Relaxed structures from a DFT study of W on Se's site in free-standing monolayer 2H-WSe2

They can include metastable forms and reference structures, such as a clean host or a free molecule. Learned potentials proposed many of the starting structures, and made any amorphous part.

A slab (Se71W37, charge +1, net moment 3 μB), relaxed in r2SCAN+rVV10:
108
Lattice="19.7951 0 0 -9.8975 17.143 0 0 0 19" pbc="T T F"
Se 0.005 1.902 7.717
Se 3.342 1.882 7.849
Se 1.645 4.832 7.794
Se -8.207 16.166 7.849
Se 8.184 16.159 7.793
Se 6.611 1.912 7.914
Se 9.905 1.909 7.926
Se 13.199 1.911 7.91
Se 16.508 1.923 7.867
Se -1.66 4.742 7.868
Se 4.962 4.761 7.891
Se 8.258 4.762 7.923
Se 11.552 4.763 7.927
Se 14.846 4.762 7.914
Se -3.304 7.614 7.91
Se -0.011 7.644 7.885
Se 3.306 7.63 7.899
Se 6.605 7.621 7.914
Se 9.904 7.615 7.926
Se 13.198 7.615 7.927
Se -4.949 10.468 7.927
Se -1.657 10.481 7.915
Se 1.646 10.486 7.904
Se 4.949 10.475 7.911
Se 8.25 10.47 7.914
Se 11.552 10.468 7.923
Se -6.598 13.319 7.914
Se -3.3 13.329 7.922
Se -0.005 13.336 7.917
Se 3.289 13.331 7.904
Se 6.592 13.321 7.898
Se 9.905 13.322 7.891
Se -4.923 16.176 7.902
Se -1.646 16.193 7.922
Se 1.641 16.195 7.914
Se 4.921 16.188 7.884
W 19.76 0.019 9.41
W 1.617 2.877 9.411
W 16.505 0.001 9.514
W -1.549 2.799 9.5
W 0.003 5.705 9.515
W 3.285 5.698 9.537
W 8.254 14.306 9.536
W -6.588 17.138 9.54
W 6.595 0.006 9.581
W 9.898 0.003 9.588
W 13.197 0.006 9.571
W 4.939 2.863 9.555
W 8.25 2.858 9.59
W 11.559 2.858 9.591
W 14.87 2.85 9.564
W -3.282 5.697 9.565
W 6.596 5.714 9.577
W 9.902 5.713 9.594
W 13.204 5.71 9.591
W -4.943 8.561 9.591
W -1.655 8.568 9.571
W 1.646 8.575 9.56
W 4.949 8.57 9.575
W 8.251 8.57 9.586
W 11.55 8.569 9.594
W -6.599 11.426 9.59
W -3.301 11.427 9.589
W -0.002 11.427 9.579
W 3.298 11.429 9.574
W 6.6 11.429 9.575
W 9.896 11.431 9.577
W -4.956 14.286 9.581
W -1.652 14.287 9.587
W 1.65 14.288 9.579
W 4.944 14.287 9.559
W 11.537 14.292 9.555
Se 3.217 1.898 11.206
Se 6.578 1.914 11.242
Se 13.227 1.903 11.244
Se 16.595 1.895 11.187
Se -1.592 4.68 11.188
Se 1.6 4.716 11.175
Se 14.874 4.746 11.24
Se 4.928 4.763 11.223
Se -3.282 7.594 11.244
Se 0 7.594 11.212
Se 3.285 7.597 11.22
Se 6.593 7.618 11.246
Se -1.647 10.468 11.246
Se 1.65 10.469 11.239
Se 4.947 10.477 11.24
Se 8.246 10.482 11.246
Se -6.617 13.347 11.242
Se 0.003 13.332 11.247
Se 3.305 13.336 11.239
Se 6.61 13.356 11.22
Se 9.885 13.351 11.223
Se -4.956 16.195 11.236
Se 1.658 16.192 11.246
Se 4.97 16.202 11.212
Se -8.283 16.267 11.207
Se 8.262 16.256 11.173
W 0.431 1.653 11.283
Se 9.904 1.906 11.255
Se 8.242 4.764 11.253
Se 11.556 4.759 11.259
Se 9.897 7.619 11.258
Se 13.203 7.613 11.259
Se -4.947 10.47 11.256
Se 11.542 10.481 11.253
Se -3.305 13.335 11.251
Se -1.653 16.195 11.251

A slab (Se71W37, charge +2), relaxed in HSE06:
108
Lattice="19.7233 0 0 -9.8616 17.0809 0 0 0 19" pbc="T T F"
Se -0.001 1.898 7.706
Se 3.333 1.863 7.879
Se 16.395 1.866 7.886
Se 4.936 4.747 7.94
Se 14.788 4.747 7.943
Se -1.637 4.795 7.886
Se 1.637 4.802 7.879
Se 0 7.644 7.928
Se 9.862 13.281 7.942
Se -8.169 16.111 7.882
Se -4.884 16.104 7.927
Se 4.885 16.106 7.929
Se 8.168 16.111 7.883
Se 6.588 1.9 7.95
Se 9.862 1.901 7.962
Se 13.137 1.9 7.951
Se 8.222 4.747 7.962
Se 11.503 4.747 7.962
Se -3.295 7.6 7.952
Se 3.296 7.602 7.95
Se 6.578 7.593 7.962
Se 9.862 7.592 7.965
Se 13.146 7.593 7.963
Se -4.934 10.436 7.963
Se -1.647 10.449 7.959
Se 1.647 10.449 7.958
Se 4.934 10.437 7.962
Se 8.219 10.435 7.962
Se 11.505 10.435 7.963
Se -6.57 13.273 7.951
Se -3.279 13.276 7.958
Se 0 13.285 7.962
Se 3.28 13.276 7.958
Se 6.57 13.274 7.951
Se -1.631 16.129 7.958
Se 1.633 16.129 7.958
W 0 0.064 9.483
W -1.585 2.813 9.49
W 1.593 2.817 9.477
W 6.579 -0.001 9.611
W 9.862 0.004 9.626
W 13.146 -0.001 9.613
W 4.916 2.843 9.591
W 8.217 2.849 9.624
W 11.507 2.849 9.625
W 14.807 2.844 9.593
W -3.277 5.681 9.594
W 0 5.723 9.555
W 3.277 5.682 9.591
W 6.569 5.69 9.619
W 9.862 5.695 9.629
W 13.155 5.69 9.621
W -1.644 8.544 9.613
W 1.645 8.544 9.612
W 4.932 8.538 9.624
W 8.22 8.54 9.629
W 11.504 8.54 9.629
W 14.792 8.538 9.625
W -3.29 11.385 9.627
W 0 11.388 9.625
W 3.291 11.385 9.626
W 6.577 11.388 9.625
W 9.862 11.394 9.62
W 13.147 11.388 9.625
W -8.223 14.249 9.593
W -4.928 14.231 9.612
W -1.643 14.234 9.625
W 1.643 14.233 9.625
W 4.928 14.231 9.613
W 8.223 14.249 9.593
W -6.547 17.065 9.553
W 6.549 17.066 9.556
W 0.014 1.9 11.16
Se 3.226 1.874 11.216
Se 16.495 1.875 11.219
Se -1.593 4.704 11.221
Se 1.594 4.701 11.216
Se -8.227 16.197 11.219
Se 8.23 16.196 11.217
Se 6.554 1.9 11.271
Se 9.862 1.902 11.289
Se 13.169 1.9 11.273
Se 4.913 4.734 11.265
Se 8.212 4.745 11.288
Se 11.511 4.745 11.288
Se 14.811 4.734 11.268
Se -3.279 7.573 11.273
Se 0.001 7.589 11.263
Se 3.279 7.572 11.272
Se 6.572 7.586 11.288
Se 9.862 7.591 11.294
Se 13.151 7.586 11.289
Se -4.934 10.436 11.29
Se -1.645 10.435 11.286
Se 1.645 10.435 11.286
Se 4.934 10.436 11.29
Se 8.221 10.443 11.288
Se 11.502 10.443 11.289
Se -6.586 13.302 11.273
Se -3.29 13.285 11.286
Se 0 13.285 11.29
Se 3.291 13.285 11.286
Se 6.586 13.302 11.272
Se 9.862 13.307 11.267
Se -4.932 16.133 11.262
Se -1.645 16.135 11.286
Se 1.646 16.135 11.286
Se 4.933 16.133 11.264

A slab (Se71W37, charge +1, net moment 1 μB), relaxed in HSE06:
108
Lattice="19.7233 0 0 -9.8616 17.0809 0 0 0 19" pbc="T T F"
Se 0 1.903 7.707
Se 3.347 1.844 7.829
Se 16.377 1.845 7.829
Se -1.649 4.817 7.826
Se 1.649 4.818 7.825
Se 6.586 1.895 7.935
Se 13.138 1.895 7.935
Se 4.937 4.75 7.924
Se 14.786 4.75 7.924
Se -3.303 7.595 7.946
Se 0 7.644 7.912
Se 3.303 7.595 7.945
Se -8.243 16.14 7.916
Se -4.913 16.106 7.924
Se -1.638 16.125 7.948
Se 1.638 16.125 7.948
Se 4.914 16.106 7.924
Se 8.244 16.141 7.916
Se 9.862 1.898 7.952
Se 8.221 4.747 7.955
Se 11.502 4.747 7.955
Se 6.58 7.596 7.961
Se 9.862 7.596 7.967
Se 13.144 7.596 7.961
Se -4.941 10.441 7.965
Se -1.651 10.448 7.953
Se 1.651 10.448 7.953
Se 4.941 10.441 7.965
Se 8.221 10.44 7.97
Se 11.502 10.44 7.97
Se -6.587 13.287 7.957
Se -3.288 13.277 7.955
Se 0 13.283 7.956
Se 3.288 13.277 7.955
Se 6.588 13.288 7.958
Se 9.862 13.283 7.954
W -1.617 2.85 9.387
W 1.617 2.85 9.386
W 0 5.708 9.523
W -6.585 17.066 9.548
W 6.585 17.067 9.548
W 9.862 -0.001 9.613
W 0.001 0.152 9.556
W 4.906 2.843 9.564
W 8.214 2.845 9.612
W 11.51 2.845 9.612
W 14.817 2.843 9.564
W -3.269 5.663 9.573
W 3.269 5.663 9.572
W 6.567 5.689 9.611
W 9.862 5.694 9.623
W 13.157 5.689 9.611
W -1.645 8.537 9.6
W 1.646 8.537 9.6
W 4.933 8.537 9.622
W 8.218 8.54 9.631
W 11.505 8.54 9.631
W 14.791 8.537 9.622
W -6.58 11.395 9.629
W -3.291 11.385 9.622
W 0 11.384 9.617
W 3.292 11.386 9.622
W 6.581 11.395 9.629
W 9.862 11.395 9.631
W -4.935 14.234 9.61
W -1.646 14.232 9.616
W 1.646 14.232 9.616
W 4.935 14.234 9.61
W 8.237 14.259 9.607
W 11.487 14.258 9.607
W -3.293 17.078 9.597
W 3.293 17.078 9.597
Se 3.185 1.886 11.169
Se 16.538 1.886 11.17
Se -1.558 4.669 11.221
Se 1.558 4.669 11.22
Se 4.906 4.721 11.247
Se 14.817 4.721 11.247
Se 0 7.575 11.239
Se -4.952 16.144 11.247
Se 4.953 16.145 11.248
Se -8.258 16.219 11.232
Se 8.259 16.22 11.232
Se 6.539 1.899 11.251
Se 9.862 1.897 11.274
Se 13.184 1.899 11.251
W 0.001 2.387 11.26
Se 8.21 4.739 11.277
Se 11.514 4.739 11.277
Se -3.275 7.556 11.257
Se 3.275 7.556 11.257
Se 6.569 7.581 11.285
Se 9.862 7.587 11.292
Se 13.155 7.581 11.285
Se -4.933 10.437 11.287
Se -1.644 10.428 11.276
Se 1.645 10.428 11.276
Se 4.933 10.437 11.287
Se 8.219 10.443 11.293
Se 11.505 10.443 11.293
Se -6.59 13.313 11.276
Se -3.293 13.289 11.279
Se 0 13.284 11.278
Se 3.293 13.289 11.279
Se 6.591 13.313 11.277
Se 9.862 13.31 11.282
Se -1.652 16.136 11.271
Se 1.652 16.136 11.271

A slab (Se71W37, charge +1, net moment 1 μB), relaxed in HSE06:
108
Lattice="19.7233 0 0 -9.8616 17.0809 0 0 0 19" pbc="T T F"
Se -0.002 1.898 7.773
Se 3.334 1.865 7.817
Se 16.395 1.871 7.824
Se -1.641 4.794 7.824
Se 1.637 4.801 7.817
Se -8.169 16.108 7.82
Se 8.169 16.11 7.82
Se 6.588 1.897 7.886
Se 9.863 1.897 7.897
Se 13.138 1.898 7.888
Se 4.935 4.747 7.878
Se 8.222 4.745 7.89
Se 11.503 4.745 7.892
Se 14.788 4.747 7.882
Se -3.293 7.601 7.888
Se -0.001 7.624 7.885
Se 3.293 7.603 7.886
Se 6.576 7.594 7.89
Se 9.862 7.592 7.893
Se 13.148 7.594 7.892
Se -4.93 10.438 7.898
Se -1.645 10.446 7.898
Se 1.644 10.446 7.898
Se 4.93 10.439 7.897
Se 8.217 10.436 7.891
Se 11.507 10.436 7.891
Se -6.568 13.274 7.887
Se -3.28 13.28 7.898
Se 0 13.285 7.903
Se 3.281 13.281 7.898
Se 6.568 13.275 7.887
Se 9.862 13.28 7.88
Se -4.901 16.114 7.884
Se -1.635 16.129 7.897
Se 1.637 16.129 7.898
Se 4.904 16.117 7.885
W 1.675 2.864 9.444
W 16.431 -0.002 9.514
W 4.925 2.841 9.531
W 14.798 2.843 9.535
W 18.054 2.862 9.46
W -3.281 5.691 9.535
W -0.002 5.7 9.513
W 3.28 5.691 9.531
W 6.574 5.693 9.548
W 9.862 11.387 9.549
W -8.216 14.241 9.533
W 8.217 14.242 9.533
W 9.862 17.048 9.451
W -6.567 17.076 9.511
W 6.58 0.002 9.553
W 9.862 0.001 9.563
W 13.144 0.003 9.555
W 8.218 2.849 9.556
W 11.506 2.849 9.557
W 9.861 5.694 9.555
W 13.149 5.694 9.551
W -1.648 8.544 9.554
W 1.648 8.543 9.553
W 4.932 8.539 9.556
W 8.218 8.54 9.555
W 11.505 8.54 9.556
W 14.791 8.539 9.557
W -3.288 11.386 9.563
W 0 11.387 9.564
W 3.288 11.387 9.562
W 6.576 11.387 9.556
W 13.147 11.387 9.557
W -4.93 14.228 9.553
W -1.644 14.234 9.564
W 1.644 14.234 9.564
W 4.93 14.229 9.554
W 0.022 1.895 11.059
Se 3.254 1.887 11.182
Se 6.562 1.903 11.21
Se 9.862 1.902 11.221
Se 13.161 1.903 11.213
Se 16.468 1.889 11.187
Se -1.619 4.722 11.188
Se 1.618 4.72 11.182
Se 4.922 4.74 11.196
Se 8.215 4.747 11.216
Se 11.507 4.747 11.218
Se 14.799 4.741 11.2
Se -3.286 7.579 11.213
Se 0 7.583 11.201
Se 3.286 7.578 11.21
Se 6.575 7.588 11.216
Se 9.861 7.592 11.218
Se 13.148 7.589 11.218
Se -4.935 10.436 11.222
Se -1.645 10.435 11.225
Se 1.645 10.435 11.224
Se 4.935 10.436 11.221
Se 8.221 10.44 11.217
Se 11.502 10.44 11.217
Se -6.585 13.293 11.212
Se -3.291 13.285 11.224
Se 0 13.285 11.227
Se 3.291 13.285 11.224
Se 6.585 13.293 11.212
Se 9.861 13.294 11.198
Se -4.937 16.136 11.2
Se -1.645 16.135 11.224
Se 1.646 16.135 11.225
Se 4.939 16.136 11.202
Se -8.225 16.165 11.185
Se 8.227 16.166 11.184

A slab (Se71W37, net moment 2 μB), relaxed in HSE06:
108
Lattice="19.7233 0 0 -9.8616 17.0809 0 0 0 19" pbc="T T F"
Se -0.011 1.897 7.711
Se 3.336 1.864 7.811
Se 16.421 1.897 7.847
Se -1.66 4.765 7.837
Se 1.63 4.792 7.815
Se -8.188 16.102 7.825
Se 8.196 16.129 7.841
Se 6.586 1.901 7.897
Se 9.864 1.901 7.914
Se 13.146 1.901 7.904
Se 4.924 4.744 7.897
Se 8.212 4.746 7.919
Se 11.496 4.746 7.916
Se 14.778 4.749 7.889
Se -3.297 7.598 7.892
Se -0.003 7.624 7.873
Se 3.291 7.588 7.912
Se 6.569 7.591 7.925
Se 9.852 7.592 7.924
Se 13.139 7.593 7.911
Se -4.933 10.435 7.905
Se -1.642 10.446 7.901
Se 1.652 10.444 7.911
Se 4.935 10.437 7.927
Se 8.212 10.437 7.924
Se 11.498 10.435 7.914
Se -6.571 13.269 7.889
Se -3.274 13.274 7.896
Se 0.01 13.285 7.909
Se 3.293 13.283 7.916
Se 6.582 13.287 7.917
Se 9.854 13.281 7.896
Se -4.89 16.105 7.863
Se -1.626 16.129 7.901
Se 1.647 16.132 7.91
Se 4.92 16.126 7.893
W 0.025 0.057 9.44
W 1.606 2.813 9.396
W 16.438 0.014 9.523
W -1.587 2.828 9.464
W 4.911 2.835 9.535
W 14.809 2.853 9.544
W -0.022 5.705 9.502
W 3.258 5.666 9.546
W 16.433 5.687 9.535
W -8.218 14.239 9.534
W -4.924 14.227 9.546
W -6.558 17.058 9.49
W -3.282 17.075 9.549
W 9.866 0 9.572
W 13.155 0.003 9.565
W 8.214 2.844 9.574
W 11.509 2.847 9.575
W 6.56 5.686 9.577
W 9.855 5.693 9.583
W 13.147 5.693 9.568
W -1.647 8.542 9.552
W 1.638 8.537 9.561
W 4.924 8.535 9.585
W 8.212 8.54 9.588
W 11.5 8.541 9.579
W 14.791 8.538 9.566
W -6.575 11.387 9.566
W -3.286 11.385 9.564
W 0.002 11.386 9.569
W 3.29 11.388 9.581
W 6.577 11.395 9.587
W 9.859 11.394 9.575
W -1.639 14.232 9.564
W 1.649 14.235 9.574
W 4.937 14.242 9.571
W 8.234 14.266 9.554
Se 3.197 1.857 11.148
Se 6.547 1.891 11.213
Se 9.862 1.897 11.235
Se 13.176 1.904 11.223
Se 16.519 1.908 11.176
Se -1.614 4.692 11.165
Se 1.547 4.654 11.158
Se 4.896 4.72 11.215
Se 8.205 4.738 11.239
Se 11.508 4.744 11.237
Se 14.807 4.74 11.214
Se -3.28 7.573 11.213
Se -0.011 7.574 11.203
Se 3.263 7.558 11.223
Se 6.563 7.581 11.245
Se 9.86 7.591 11.245
Se 13.152 7.59 11.233
Se -4.93 10.437 11.227
Se -1.645 10.432 11.224
Se 1.64 10.43 11.232
Se 4.93 10.438 11.245
Se 8.221 10.446 11.245
Se 11.506 10.446 11.235
Se -6.579 13.301 11.21
Se -3.289 13.285 11.221
Se 0.001 13.284 11.231
Se 3.295 13.292 11.237
Se 6.596 13.317 11.23
Se 9.869 13.313 11.217
Se -4.937 16.129 11.191
Se -1.647 16.132 11.224
Se 1.652 16.137 11.233
Se -8.229 16.193 11.157
Se 4.954 16.152 11.216
Se 8.267 16.239 11.18
W 0.173 1.91 11.289

A slab (Se71W37, net moment 2 μB), relaxed in HSE06:
108
Lattice="19.7233 0 0 -9.8616 17.0809 0 0 0 19" pbc="T T F"
Se 1.647 4.893 7.736
Se 8.091 16.055 7.736
Se 0.046 1.871 7.827
Se 3.343 1.871 7.843
Se -8.167 16.097 7.843
Se 6.584 1.906 7.929
Se 9.874 1.901 7.94
Se 13.169 1.903 7.931
Se 16.478 1.898 7.904
Se -1.623 4.708 7.904
Se 8.247 4.737 7.916
Se 11.534 4.735 7.938
Se 14.823 4.727 7.943
Se 4.958 4.75 7.874
Se -3.281 7.571 7.931
Se -0.019 7.634 7.883
Se 3.298 7.643 7.859
Se 6.593 7.593 7.885
Se 9.889 7.576 7.916
Se 13.172 7.571 7.938
Se -4.927 10.426 7.94
Se 4.919 10.445 7.876
Se 8.226 10.421 7.885
Se 11.526 10.417 7.916
Se -1.664 10.454 7.923
Se 1.622 10.466 7.89
Se 6.535 13.25 7.859
Se -6.577 13.272 7.93
Se -3.307 13.295 7.944
Se -0.029 13.302 7.924
Se 3.252 13.29 7.89
Se 9.871 13.258 7.874
Se -4.939 16.136 7.946
Se -1.662 16.144 7.944
Se 1.62 16.142 7.923
Se 4.884 16.127 7.883
W 1.744 3.009 9.39
W 9.771 16.912 9.39
W 0.029 5.715 9.513
W 3.296 5.736 9.497
W 1.646 8.562 9.537
W 4.938 8.554 9.537
W 3.278 11.393 9.549
W 6.567 11.374 9.537
W 4.913 14.221 9.537
W 8.186 14.205 9.497
W 6.571 17.045 9.513
W 3.259 0.017 9.582
W 6.556 0.016 9.604
W 9.852 0.005 9.6
W -1.533 2.784 9.569
W 11.526 2.841 9.601
W 14.837 2.822 9.588
W 4.913 2.866 9.554
W 8.224 2.854 9.593
W -3.243 5.667 9.588
W 6.587 5.7 9.551
W 9.879 5.687 9.587
W 13.176 5.678 9.603
W -4.916 8.525 9.601
W -1.645 8.55 9.577
W 8.228 8.534 9.557
W 11.519 8.528 9.587
W -3.296 11.393 9.6
W -0.011 11.398 9.576
W 9.862 11.373 9.551
W 13.146 11.379 9.593
W -4.954 14.242 9.604
W -1.662 14.245 9.601
W 1.629 14.238 9.576
W 11.479 14.239 9.554
W 3.278 17.077 9.577
W 0.508 1.604 11.016
Se 16.541 1.841 11.216
Se 3.219 1.936 11.244
Se 6.548 1.931 11.245
Se -1.542 4.683 11.216
Se 1.661 4.789 11.162
Se 4.917 4.782 11.191
Se 8.215 4.758 11.24
Se 0.019 7.593 11.202
Se 3.293 7.606 11.188
Se 6.573 7.599 11.209
Se 9.862 7.591 11.238
Se -1.641 10.44 11.248
Se 1.646 10.441 11.218
Se 4.928 10.44 11.204
Se 8.21 10.435 11.209
Se 11.492 10.434 11.24
Se -6.616 13.291 11.245
Se -0.006 13.288 11.247
Se 3.286 13.281 11.218
Se 6.565 13.273 11.188
Se 9.822 13.278 11.191
Se 1.643 16.129 11.248
Se 4.939 16.115 11.202
Se 8.189 16.094 11.162
Se -8.285 16.172 11.244
Se 9.867 1.904 11.259
Se 13.185 1.883 11.251
Se 11.522 4.739 11.259
Se 14.841 4.717 11.253
Se -3.256 7.567 11.251
Se 13.162 7.58 11.26
Se -4.933 10.43 11.259
Se -3.306 13.292 11.264
Se -1.659 16.144 11.264
Se -4.963 16.15 11.257

A slab (Se71W37), relaxed in HSE06:
108
Lattice="19.7233 0 0 -9.8616 17.0809 0 0 0 19" pbc="T T F"
Se 1.661 4.918 7.718
Se 8.064 16.024 7.712
Se 0.081 1.853 7.827
Se 3.338 1.883 7.889
Se 6.582 1.912 7.944
Se 9.877 1.905 7.944
Se 13.179 1.902 7.935
Se 16.507 1.885 7.928
Se -1.601 4.689 7.925
Se 8.253 4.738 7.924
Se 11.545 4.733 7.946
Se 4.964 4.756 7.883
Se -3.277 7.563 7.936
Se -0.019 7.644 7.876
Se 6.599 7.594 7.888
Se 9.896 7.574 7.922
Se 13.179 7.565 7.946
Se 3.302 7.655 7.858
Se -4.931 10.425 7.945
Se 4.916 10.444 7.87
Se 8.228 10.418 7.888
Se 11.528 10.416 7.925
Se -1.671 10.457 7.922
Se 1.616 10.471 7.883
Se 6.523 13.238 7.86
Se -6.588 13.281 7.945
Se -0.039 13.306 7.92
Se 3.241 13.288 7.883
Se 9.867 13.256 7.882
Se -8.187 16.117 7.902
Se -4.939 16.139 7.946
Se -1.668 16.15 7.949
Se 1.612 16.143 7.921
Se 4.868 16.119 7.875
Se 14.841 4.716 7.952
Se -3.317 13.298 7.951
W 1.715 3.074 9.41
W 9.667 16.914 9.415
W 0.056 5.734 9.512
W 3.299 5.752 9.5
W 1.644 8.572 9.533
W 4.941 8.561 9.536
W 3.273 11.393 9.543
W 6.559 11.366 9.536
W 4.897 14.215 9.533
W 8.169 14.193 9.501
W 6.561 17.003 9.512
W 3.298 0.01 9.608
W 6.55 0.015 9.615
W 9.851 0.008 9.602
W -1.475 2.754 9.579
W 11.534 2.838 9.606
W 14.852 2.81 9.594
W 4.922 2.886 9.571
W 8.23 2.855 9.601
W -3.225 5.659 9.594
W 6.592 5.706 9.558
W 9.887 5.687 9.594
W 13.19 5.671 9.611
W -4.91 8.522 9.607
W 8.233 8.533 9.56
W 11.525 8.525 9.594
W -1.643 8.553 9.575
W -3.301 11.393 9.603
W -0.016 11.402 9.572
W 9.859 11.371 9.558
W 13.146 11.379 9.601
W -1.666 14.247 9.603
W 1.62 14.237 9.572
W 11.461 14.231 9.571
W -4.958 14.253 9.615
W 3.273 17.073 9.575
W 0.6 1.543 10.963
Se 16.567 1.812 11.209
Se 3.219 1.957 11.235
Se -1.506 4.673 11.214
Se 1.67 4.837 11.186
Se 4.92 4.805 11.202
Se 8.222 4.762 11.246
Se 0.021 7.607 11.202
Se 3.294 7.624 11.188
Se 6.575 7.606 11.212
Se 9.867 7.59 11.244
Se -1.642 10.443 11.247
Se 1.642 10.447 11.214
Se 4.921 10.442 11.205
Se 8.206 10.432 11.212
Se 11.492 10.431 11.246
Se -0.01 13.289 11.246
Se 3.275 13.278 11.215
Se 6.545 13.26 11.187
Se 9.802 13.27 11.203
Se 1.639 16.125 11.246
Se 4.92 16.102 11.203
Se 8.137 16.057 11.193
Se -8.303 16.183 11.223
Se 6.556 1.934 11.255
Se 9.874 1.903 11.265
Se 13.194 1.876 11.254
Se 11.532 4.736 11.265
Se 14.86 4.705 11.26
Se -3.247 7.563 11.254
Se 13.17 7.574 11.266
Se -4.932 10.428 11.265
Se -6.619 13.292 11.255
Se -3.307 13.291 11.267
Se -4.943 16.143 11.288
Se -1.656 16.145 11.268

A slab (Se71W37, charge -1, net moment 1 μB), relaxed in r2SCAN+rVV10:
108
Lattice="19.7951 0 0 -9.8975 17.143 0 0 0 19" pbc="T T F"
Se 1.674 4.959 7.701
Se 8.091 16.072 7.703
Se 0.1 1.847 7.925
Se 3.347 1.888 7.887
Se 6.602 1.919 7.946
Se 9.913 1.907 7.949
Se 13.227 1.903 7.938
Se 16.563 1.883 7.922
Se -1.596 4.714 7.923
Se 11.591 4.745 7.948
Se 4.982 4.778 7.883
Se 8.284 4.752 7.924
Se -3.283 7.594 7.938
Se 6.623 7.622 7.888
Se 9.934 7.597 7.922
Se 13.233 7.589 7.948
Se -0.016 7.675 7.888
Se 3.317 7.695 7.856
Se 11.574 10.449 7.924
Se -4.943 10.461 7.948
Se -1.674 10.499 7.929
Se 1.621 10.514 7.89
Se 4.932 10.486 7.873
Se 8.258 10.453 7.888
Se -6.608 13.322 7.946
Se 3.252 13.339 7.89
Se 6.541 13.28 7.856
Se 9.9 13.295 7.882
Se -0.04 13.357 7.929
Se -8.208 16.155 7.885
Se 1.618 16.201 7.929
Se 4.893 16.177 7.888
Se 14.903 4.729 7.959
Se -3.33 13.349 7.957
Se -4.968 16.201 7.956
Se -1.679 16.209 7.957
W 1.786 3.149 9.42
W 9.718 16.878 9.419
W 0.071 5.755 9.522
W 3.317 5.795 9.505
W 1.656 8.61 9.542
W 4.961 8.597 9.54
W 6.583 11.406 9.54
W 8.187 14.23 9.505
W 4.919 14.261 9.542
W 6.599 17.063 9.522
W 3.291 0.002 9.624
W 6.568 0.017 9.623
W 9.886 0.006 9.612
W -1.525 2.784 9.594
W 11.577 2.845 9.613
W 14.907 2.808 9.599
W 4.934 2.896 9.571
W 8.26 2.864 9.605
W -3.227 5.686 9.599
W 6.62 5.727 9.56
W 9.926 5.703 9.597
W 13.241 5.688 9.615
W -4.923 8.551 9.612
W -1.649 8.589 9.586
W 8.264 8.562 9.562
W 11.571 8.552 9.597
W -3.31 11.436 9.612
W -0.016 11.447 9.584
W 3.284 11.438 9.552
W 9.897 11.403 9.56
W 13.197 11.413 9.605
W -4.978 14.303 9.623
W -1.674 14.3 9.614
W 1.626 14.29 9.584
W 11.507 14.278 9.571
W 3.284 17.134 9.586
W 0.604 1.558 10.839
Se 16.623 1.818 11.231
Se -1.511 4.695 11.23
Se 4.941 4.822 11.206
Se 1.696 4.87 11.214
Se 0.025 7.637 11.213
Se 6.602 7.632 11.218
Se 9.905 7.614 11.249
Se 3.314 7.662 11.201
Se 1.649 10.489 11.228
Se 4.941 10.481 11.214
Se 8.238 10.466 11.218
Se 3.288 13.328 11.228
Se 6.569 13.299 11.201
Se 9.842 13.309 11.206
Se 8.179 16.097 11.212
Se 4.946 16.16 11.213
Se 6.571 1.946 11.261
Se 9.908 1.91 11.275
Se 13.242 1.882 11.267
Se 3.237 1.962 11.268
Se 14.92 4.719 11.262
Se 8.253 4.777 11.252
Se 11.577 4.751 11.272
Se -3.256 7.591 11.267
Se 13.221 7.598 11.272
Se -4.948 10.464 11.274
Se -1.647 10.484 11.261
Se 11.536 10.463 11.252
Se -6.647 13.335 11.261
Se -3.323 13.341 11.28
Se -0.012 13.34 11.26
Se -8.328 16.213 11.269
Se -4.974 16.205 11.299
Se -1.669 16.207 11.28
Se 1.644 16.185 11.261
